Relaxed structures from a DFT study of a single Cu adatom on W(110) with Mg in a quarter of its top layer

They can include metastable forms and reference structures, such as a clean host or a free molecule. Learned potentials proposed many of the starting structures, and made any amorphous part.

A clean slab (Mg4W60), relaxed in r2SCAN+rVV10 with the first 32 atoms held:
64
Lattice="10.9521 0 0 -3.6507 10.3257 0 0 0 22.2" pbc="T T F"
W 0 0 2
W 2.738 0 2
W 5.476 0 2
W 8.214 0 2
W -0.913 2.581 2
W 1.825 2.581 2
W 4.563 2.581 2
W 7.301 2.581 2
W -1.825 5.163 2
W 0.913 5.163 2
W 3.651 5.163 2
W 6.389 5.163 2
W -2.738 7.744 2
W 0 7.744 2
W 2.738 7.744 2
W 5.476 7.744 2
W 0.913 1.291 4.236
W 3.651 1.291 4.236
W 6.389 1.291 4.236
W 9.127 1.291 4.236
W 0 3.872 4.236
W 2.738 3.872 4.236
W 5.476 3.872 4.236
W 8.214 3.872 4.236
W -0.913 6.454 4.236
W 1.825 6.454 4.236
W 4.563 6.454 4.236
W 7.301 6.454 4.236
W -1.825 9.035 4.236
W 0.913 9.035 4.236
W 3.651 9.035 4.236
W 6.389 9.035 4.236
W 2.696 0.03 6.479
W 8.172 0.03 6.479
W -0.871 2.552 6.479
W 1.832 2.59 6.48
W 4.605 2.552 6.479
W 7.308 2.59 6.48
W 0.871 5.192 6.479
W 3.645 5.154 6.48
W 6.347 5.192 6.479
W 9.121 5.154 6.48
W -2.696 7.715 6.479
W 2.78 7.715 6.479
W 0.006 7.753 6.48
W 5.482 7.753 6.48
W 1.819 10.317 6.48
W 7.295 10.317 6.48
W 3.651 1.291 8.547
W 9.127 1.291 8.547
W 0 3.872 8.547
W 5.476 3.872 8.547
W 1.825 6.454 8.547
W 7.301 6.454 8.547
W -1.825 9.035 8.547
W 3.651 9.035 8.547
W 2.738 3.872 8.607
W 8.214 3.872 8.607
W 0.913 9.035 8.607
W 6.389 9.035 8.607
Mg 0.913 1.291 9.311
Mg 6.389 1.291 9.311
Mg -0.913 6.454 9.311
Mg 4.563 6.454 9.311

A clean slab (Mg4W60), relaxed in PBEsol with the first 32 atoms held:
64
Lattice="10.9275 0 0 -3.6425 10.3025 0 0 0 22.1501" pbc="T T F"
W 0 0 1.995
W 2.732 0 1.995
W 5.464 0 1.995
W 8.196 0 1.995
W -0.911 2.576 1.995
W 1.821 2.576 1.995
W 4.553 2.576 1.995
W 7.285 2.576 1.995
W -1.821 5.151 1.995
W 0.911 5.151 1.995
W 3.642 5.151 1.995
W 6.374 5.151 1.995
W -2.732 7.727 1.995
W 0 7.727 1.995
W 2.732 7.727 1.995
W 5.464 7.727 1.995
W 0.911 1.288 4.226
W 3.643 1.288 4.226
W 6.374 1.288 4.226
W 9.106 1.288 4.226
W 0 3.863 4.226
W 2.732 3.863 4.226
W 5.464 3.863 4.226
W 8.196 3.863 4.226
W -0.911 6.439 4.226
W 1.821 6.439 4.226
W 4.553 6.439 4.226
W 7.285 6.439 4.226
W -1.821 9.015 4.226
W 0.911 9.015 4.226
W 3.643 9.015 4.226
W 6.374 9.015 4.226
W 2.692 0.028 6.456
W 8.156 0.028 6.456
W -0.871 2.548 6.456
W 4.593 2.548 6.456
W 1.827 2.584 6.463
W 7.291 2.584 6.463
W 3.637 5.143 6.463
W 9.1 5.143 6.463
W 0.871 5.179 6.456
W 6.335 5.179 6.456
W -2.692 7.699 6.456
W 0.006 7.735 6.463
W 2.772 7.699 6.456
W 5.47 7.735 6.463
W 1.815 10.294 6.463
W 7.279 10.294 6.463
W 3.643 1.288 8.522
W 9.106 1.288 8.522
W 0 3.863 8.522
W 5.464 3.863 8.522
W 1.821 6.439 8.522
W 7.285 6.439 8.522
W -1.821 9.015 8.522
W 3.643 9.015 8.522
W 2.732 3.863 8.583
W 8.196 3.863 8.583
W 0.911 9.015 8.583
W 6.374 9.015 8.583
Mg 0.911 1.288 9.283
Mg 6.374 1.288 9.283
Mg -0.911 6.439 9.283
Mg 4.553 6.439 9.283

A clean slab (Mg4W60), relaxed in RPBE with the first 32 atoms held:
64
Lattice="11.0765 0 0 -3.6922 10.443 0 0 0 22.4522" pbc="T T F"
W 0 0 2.023
W 2.769 0 2.023
W 5.538 0 2.023
W 8.307 0 2.023
W -0.923 2.611 2.023
W 1.846 2.611 2.023
W 4.615 2.611 2.023
W 7.384 2.611 2.023
W -1.846 5.222 2.023
W 0.923 5.222 2.023
W 3.692 5.222 2.023
W 6.461 5.222 2.023
W -2.769 7.832 2.023
W 0 7.832 2.023
W 2.769 7.832 2.023
W 5.538 7.832 2.023
W 0.923 1.305 4.284
W 3.692 1.305 4.284
W 6.461 1.305 4.284
W 9.23 1.305 4.284
W 0 3.916 4.284
W 2.769 3.916 4.284
W 5.538 3.916 4.284
W 8.307 3.916 4.284
W -0.923 6.527 4.284
W 1.846 6.527 4.284
W 4.615 6.527 4.284
W 7.384 6.527 4.284
W -1.846 9.138 4.284
W 0.923 9.138 4.284
W 3.692 9.138 4.284
W 6.461 9.138 4.284
W 2.726 0.031 6.551
W 8.264 0.031 6.551
W -0.88 2.58 6.551
W 1.853 2.62 6.552
W 4.659 2.58 6.551
W 7.391 2.62 6.552
W 3.685 5.212 6.552
W 9.224 5.212 6.552
W 0.88 5.252 6.551
W 6.418 5.252 6.551
W -2.726 7.802 6.551
W 0.007 7.842 6.552
W 2.812 7.802 6.551
W 5.545 7.842 6.552
W 1.839 10.433 6.552
W 7.378 10.433 6.552
W 3.692 1.305 8.641
W 9.23 1.305 8.641
W 0 3.916 8.641
W 5.538 3.916 8.641
W 1.846 6.527 8.641
W 7.384 6.527 8.641
W -1.846 9.138 8.641
W 3.692 9.138 8.641
W 2.769 3.916 8.698
W 8.307 3.916 8.698
W 0.923 9.138 8.698
W 6.461 9.138 8.698
Mg 0.923 1.305 9.416
Mg 6.461 1.305 9.416
Mg -0.923 6.527 9.416
Mg 4.615 6.527 9.416
